Relaxed point defects in Ta2S (Pbcm)

Each is one defect in a periodic cell, named by the atoms that it adds and removes. Nearby atoms may have rearranged, and its site needn't be the most stable one. Unless it was free, the lattice is the bulk crystal's, which may come from another functional.

One interstitial He atom (HeS24Ta48), relaxed in r2SCAN with the lattice free:
73
Lattice="-7.3895 0.0194 -15.3234 14.7878 5.6147 15.3121 29.5548 -0.0113 30.6485" pbc="T T T"
Ta -0.683 0.61 -6.273
Ta 2.108 0.619 -5.296
Ta 2.105 0.623 -2.382
S 4.369 1.353 -1.518
S 6.109 4.248 -0.004
Ta 6.708 2.233 1.398
Ta 8.121 5.04 1.401
S 4.372 1.474 1.505
Ta 9.498 2.226 2.379
Ta 7.48 0.745 3.834
Ta 4.835 2.075 3.829
Ta 7.355 3.554 3.832
Ta 9.999 4.896 3.829
Ta 9.501 2.223 5.301
S 10.468 4.313 6.143
S 11.75 1.498 6.192
Ta 6.709 2.224 6.26
S 8.725 1.4 7.663
S 13.495 4.241 7.651
Ta 14.094 0.605 9.048
Ta 15.511 3.416 9.054
S 10.47 4.142 9.122
S 11.752 1.327 9.172
Ta 16.893 0.617 10.012
Ta 12.719 3.418 10.013
Ta 12.221 0.744 11.486
Ta 14.865 2.086 11.482
Ta 17.385 3.566 11.485
Ta 14.741 4.895 11.481
Ta 16.881 0.61 12.911
Ta 12.722 3.414 12.935
S 19.145 1.418 13.712
S 17.847 4.166 13.809
Ta 14.098 0.6 13.912
Ta 15.511 3.408 13.916
He 18.463 0.022 15.331
S 16.107 1.395 15.319
S 20.902 4.23 15.316
Ta 21.493 2.224 16.74
Ta 22.912 5.021 16.729
S 17.851 4.288 16.832
S 19.165 1.521 16.917
Ta 24.27 2.174 17.73
Ta 20.115 5.017 17.696
Ta 22.247 0.737 19.181
Ta 19.613 2.095 19.209
Ta 22.135 3.548 19.168
Ta 24.775 4.89 19.193
Ta 24.28 2.21 20.629
Ta 20.112 5.021 20.61
S 26.536 1.5 21.472
S 25.243 4.296 21.505
Ta 21.481 2.223 21.606
Ta 22.903 5.031 21.587
S 23.506 1.408 22.982
S 28.269 4.221 22.981
Ta 30.294 3.406 24.357
S 26.533 1.333 24.459
S 25.239 4.129 24.491
Ta 27.495 3.419 25.334
Ta 27 0.739 26.77
Ta 29.64 2.081 26.795
Ta 32.163 3.535 26.755
Ta 29.528 4.892 26.782
Ta 27.505 3.454 28.233
S 32.61 4.11 29.047
Ta 28.863 0.608 29.235
Ta 30.283 3.405 29.223
S 30.873 1.399 30.647
S 32.631 4.209 32.252
Ta 34.894 5.02 33.051
Ta 34.882 5.012 35.951
Ta 37.68 5.025 36.915

One interstitial F atom (FS24Ta48), relaxed in r2SCAN with the lattice free:
73
Lattice="-7.3964 -0.0695 -15.4793 14.7928 5.6798 15.5042 29.5856 0.139 30.9587" pbc="T T T"
Ta -0.713 0.54 -6.359
Ta 2.095 0.538 -5.39
Ta 2.082 0.558 -2.457
S 4.352 1.287 -1.56
S 6.135 4.204 0.012
Ta 6.718 2.239 1.497
Ta 8.125 5.027 1.468
S 4.365 1.512 1.556
Ta 9.479 2.239 2.456
Ta 4.811 2.127 3.895
Ta 7.349 3.587 3.925
Ta 9.991 4.908 3.9
Ta 7.452 0.804 3.982
Ta 9.491 2.259 5.389
S 11.749 1.526 6.218
S 10.448 4.343 6.224
Ta 6.683 2.257 6.359
S 8.712 1.434 7.739
S 13.482 4.229 7.744
Ta 14.087 0.628 9.132
Ta 15.504 3.42 9.146
S 10.454 4.163 9.188
S 11.749 1.341 9.26
Ta 16.889 0.622 10.095
Ta 12.712 3.431 10.109
Ta 12.211 0.749 11.584
Ta 14.871 2.091 11.568
Ta 17.388 3.57 11.604
Ta 14.745 4.89 11.578
Ta 16.898 0.649 12.985
Ta 12.774 3.396 13.022
S 19.157 1.355 13.923
S 17.864 4.167 13.928
Ta 14.087 0.628 13.985
Ta 15.521 3.451 14.035
S 16.045 1.437 15.424
S 20.902 4.274 15.491
S 19.145 1.58 17.039
Ta 21.484 2.309 16.973
S 17.864 4.38 17.054
Ta 22.952 5.171 17.109
Ta 20.127 5.134 17.95
Ta 24.295 2.287 17.973
Ta 22.267 0.846 19.39
Ta 19.607 2.188 19.374
Ta 22.135 3.659 19.422
Ta 24.785 5.016 19.5
Ta 24.285 2.315 20.863
Ta 20.096 5.116 20.87
S 26.542 1.596 21.697
Ta 21.484 2.309 21.826
S 25.247 4.384 21.795
Ta 22.899 5.117 21.868
S 23.503 1.503 23.219
S 28.275 4.318 23.239
Ta 30.295 3.5 24.594
S 26.542 1.41 24.741
S 25.24 4.204 24.759
Ta 27.492 3.5 25.592
Ta 29.641 2.133 26.976
Ta 32.181 3.601 26.962
Ta 29.531 4.958 27.04
Ta 27.001 0.81 27.063
Ta 27.523 3.483 28.512
S 32.758 4.235 29.181
Ta 30.349 3.445 29.353
Ta 28.907 0.698 29.461
S 30.838 1.569 31.013
F 31.069 4.343 30.971
S 32.758 4.451 32.761
Ta 34.964 5.221 33.44
Ta 34.901 5.185 36.353
Ta 37.693 5.197 37.316

One interstitial H atom (HS24Ta48), relaxed in r2SCAN with the lattice free:
73
Lattice="-7.3957 -0.0045 15.2707 -14.7881 5.6027 15.2707 -29.5827 -0.0179 30.5415" pbc="T T T"
H -3.073 0.106 3.811
S -6.08 1.396 7.631
Ta -8.099 0.589 9.017
Ta -9.482 3.398 9.992
Ta -9.978 0.724 11.444
S -10.442 1.315 13.761
Ta -8.099 0.592 13.87
S -13.476 1.392 15.262
Ta -15.494 2.199 16.653
S -10.44 1.491 16.753
Ta -12.706 2.206 17.621
Ta -16.854 4.999 17.574
Ta -14.721 0.721 19.082
Ta -17.377 2.068 19.082
Ta -14.856 3.528 19.082
Ta -16.854 4.999 20.59
S -17.837 1.472 21.398
S -19.137 4.273 21.4
Ta -15.494 2.199 21.511
S -20.871 1.389 22.901
Ta -22.89 0.583 24.294
Ta -21.477 3.388 24.289
S -17.837 1.312 24.398
S -19.133 4.115 24.401
Ta -20.094 0.587 25.263
Ta -24.272 3.39 25.261
Ta -24.769 0.715 26.72
Ta -22.12 2.059 26.718
Ta -19.597 3.524 26.718
Ta -22.246 4.864 26.716
Ta -20.095 0.586 28.172
Ta -24.273 3.389 28.171
S -25.233 1.307 29.036
S -26.529 4.111 29.034
Ta -22.89 0.58 29.147
Ta -21.476 3.387 29.146
S -28.267 1.385 30.533
S -23.493 4.195 30.528
Ta -30.28 2.197 31.918
Ta -28.879 4.997 31.92
S -25.233 1.467 32.036
S -26.532 4.268 32.034
Ta -27.491 2.184 32.896
Ta -31.666 4.996 32.897
Ta -29.501 0.711 34.353
Ta -32.168 2.1 34.353
Ta -29.658 3.514 34.353
Ta -27.024 4.831 34.353
Ta -27.491 2.184 35.809
Ta -31.666 4.996 35.808
S -32.627 1.478 36.681
S -33.924 4.27 36.67
Ta -30.28 2.197 36.787
Ta -28.879 4.997 36.785
S -30.893 4.191 38.173
Ta -36.268 3.378 39.559
S -32.629 1.301 39.674
S -33.926 4.106 39.671
Ta -34.886 0.577 40.533
Ta -36.911 2.05 41.987
Ta -34.389 3.515 41.987
Ta -37.037 4.855 41.989
Ta -34.886 0.578 43.442
Ta -39.063 3.381 43.444
S -41.321 4.102 44.305
Ta -36.268 3.379 44.416
S -38.289 4.187 45.803
Ta -43.662 4.992 47.193
S -41.319 4.266 47.306
Ta -41.782 4.848 49.623
Ta -42.289 2.188 51.084
Ta -43.662 4.992 52.053
S -45.68 4.181 53.448

One interstitial B atom (BS24Ta48), relaxed in r2SCAN with the lattice free:
73
Lattice="-7.394 0.0356 -15.4013 14.7617 5.5164 15.4013 29.5762 -0.1423 30.8026" pbc="T T T"
Ta -0.682 0.575 -6.284
Ta 2.111 0.543 -5.293
Ta 2.111 0.543 -2.427
S 4.365 1.223 -1.562
S 6.069 4.174 -0.005
Ta 6.62 2.204 1.43
Ta 8.054 4.967 1.43
S 4.298 1.472 1.497
Ta 9.472 2.175 2.457
Ta 7.42 0.711 3.843
Ta 4.782 2.051 3.826
Ta 9.94 4.833 3.843
Ta 7.287 3.509 3.876
Ta 9.445 2.172 5.329
S 11.692 1.437 6.185
S 10.404 4.264 6.159
Ta 6.675 2.157 6.304
S 8.698 1.303 7.703
S 13.463 4.139 7.687
Ta 14.085 0.488 9.037
Ta 15.469 3.329 9.094
S 10.493 3.885 9.141
S 11.759 1.188 9.244
Ta 12.721 3.266 10.097
Ta 12.278 0.583 11.541
B 17.026 0.562 11.541
Ta 14.956 1.921 11.541
Ta 17.424 3.25 11.541
Ta 14.702 4.756 11.541
Ta 12.721 3.266 12.986
Ta 16.898 0.403 13.606
S 17.831 3.974 13.83
S 19.204 1.195 13.946
Ta 14.085 0.488 14.045
Ta 15.469 3.329 13.989
S 20.822 4.045 15.381
S 16.028 1.516 15.591
Ta 21.463 2.086 16.779
Ta 22.86 4.935 16.752
S 19.11 1.41 16.944
S 17.785 4.202 16.908
Ta 20.049 4.907 17.749
Ta 24.234 2.1 17.754
Ta 22.209 0.64 19.24
Ta 22.075 3.438 19.207
Ta 24.728 4.762 19.24
Ta 19.57 1.98 19.257
Ta 24.261 2.104 20.625
Ta 20.049 4.913 20.686
S 26.504 1.374 21.54
S 25.18 4.166 21.577
Ta 21.408 2.133 21.653
Ta 22.842 4.896 21.653
S 23.422 1.481 22.893
S 28.216 4.009 23.103
Ta 30.286 3.211 24.433
S 26.598 1.16 24.538
S 25.225 3.939 24.655
Ta 24.292 0.367 24.879
Ta 27.52 3.229 25.49
Ta 26.857 0.565 26.943
Ta 29.69 1.929 26.943
Ta 32.197 3.599 26.943
Ta 29.631 4.727 26.943
Ta 27.52 3.229 28.395
S 32.675 3.779 29.343
Ta 28.894 0.432 29.366
Ta 30.286 3.211 29.452
S 30.88 1.196 30.781
S 32.586 4.157 32.325
Ta 34.838 4.842 33.2
Ta 34.837 4.836 36.137
Ta 37.648 4.863 37.134

One interstitial N atom (NS24Ta48), relaxed in r2SCAN with the lattice free:
73
Lattice="-7.382 0.0153 -15.2716 14.7527 5.6031 15.2716 29.528 -0.0614 30.5432" pbc="T T T"
Ta -0.7 0.625 -6.3
Ta 2.068 0.575 -5.262
Ta 2.068 0.575 -2.387
S 4.324 1.202 -1.465
S 6.031 4.262 0.038
Ta 6.665 2.232 1.358
Ta 8.072 5.03 1.375
S 4.326 1.495 1.496
Ta 9.457 2.219 2.353
Ta 7.446 0.736 3.8
Ta 4.793 2.083 3.803
Ta 7.301 3.552 3.81
Ta 9.949 4.898 3.801
Ta 9.455 2.217 5.269
S 11.708 1.48 6.127
S 10.414 4.303 6.107
Ta 6.68 2.205 6.229
S 8.701 1.379 7.639
S 13.413 4.246 7.585
Ta 14.07 0.514 8.988
Ta 15.428 3.358 9.001
S 11.706 1.187 9.088
S 10.41 4.119 9.088
Ta 12.683 3.246 9.859
Ta 16.821 0.552 9.953
Ta 12.19 0.7 11.447
Ta 14.842 2.005 11.447
Ta 17.298 3.507 11.447
N 12.231 4.413 11.447
Ta 14.59 4.849 11.447
Ta 16.821 0.552 12.941
Ta 12.683 3.246 13.035
S 19.1 1.299 13.78
S 17.767 4.083 13.754
Ta 14.07 0.514 13.907
Ta 15.428 3.358 13.893
S 16.08 1.385 15.282
S 20.823 4.131 15.258
Ta 22.835 4.997 16.647
Ta 21.444 2.175 16.665
S 19.094 1.467 16.779
S 17.795 4.288 16.756
Ta 24.219 2.186 17.625
Ta 20.053 5.01 17.61
Ta 22.21 0.705 19.094
Ta 19.558 2.053 19.092
Ta 22.065 3.521 19.084
Ta 24.713 4.867 19.094
Ta 24.221 2.189 20.541
Ta 20.043 5.014 20.521
S 26.476 1.451 21.387
S 25.177 4.272 21.41
Ta 21.429 2.201 21.537
Ta 22.836 5 21.519
S 23.462 1.37 22.884
S 28.205 4.116 22.908
Ta 30.234 3.337 24.283
S 26.482 1.283 24.386
S 25.149 4.068 24.412
Ta 27.433 3.389 25.267
Ta 26.857 0.756 26.719
Ta 29.595 2.012 26.719
Ta 32.23 3.527 26.719
Ta 29.478 4.811 26.719
Ta 27.433 3.389 28.171
S 32.556 4.073 29.078
Ta 28.828 0.564 29.195
Ta 30.234 3.337 29.155
S 30.847 1.333 30.527
S 32.56 4.257 32.059
Ta 34.807 4.983 32.917
Ta 34.817 4.98 35.828
Ta 37.599 4.966 36.79
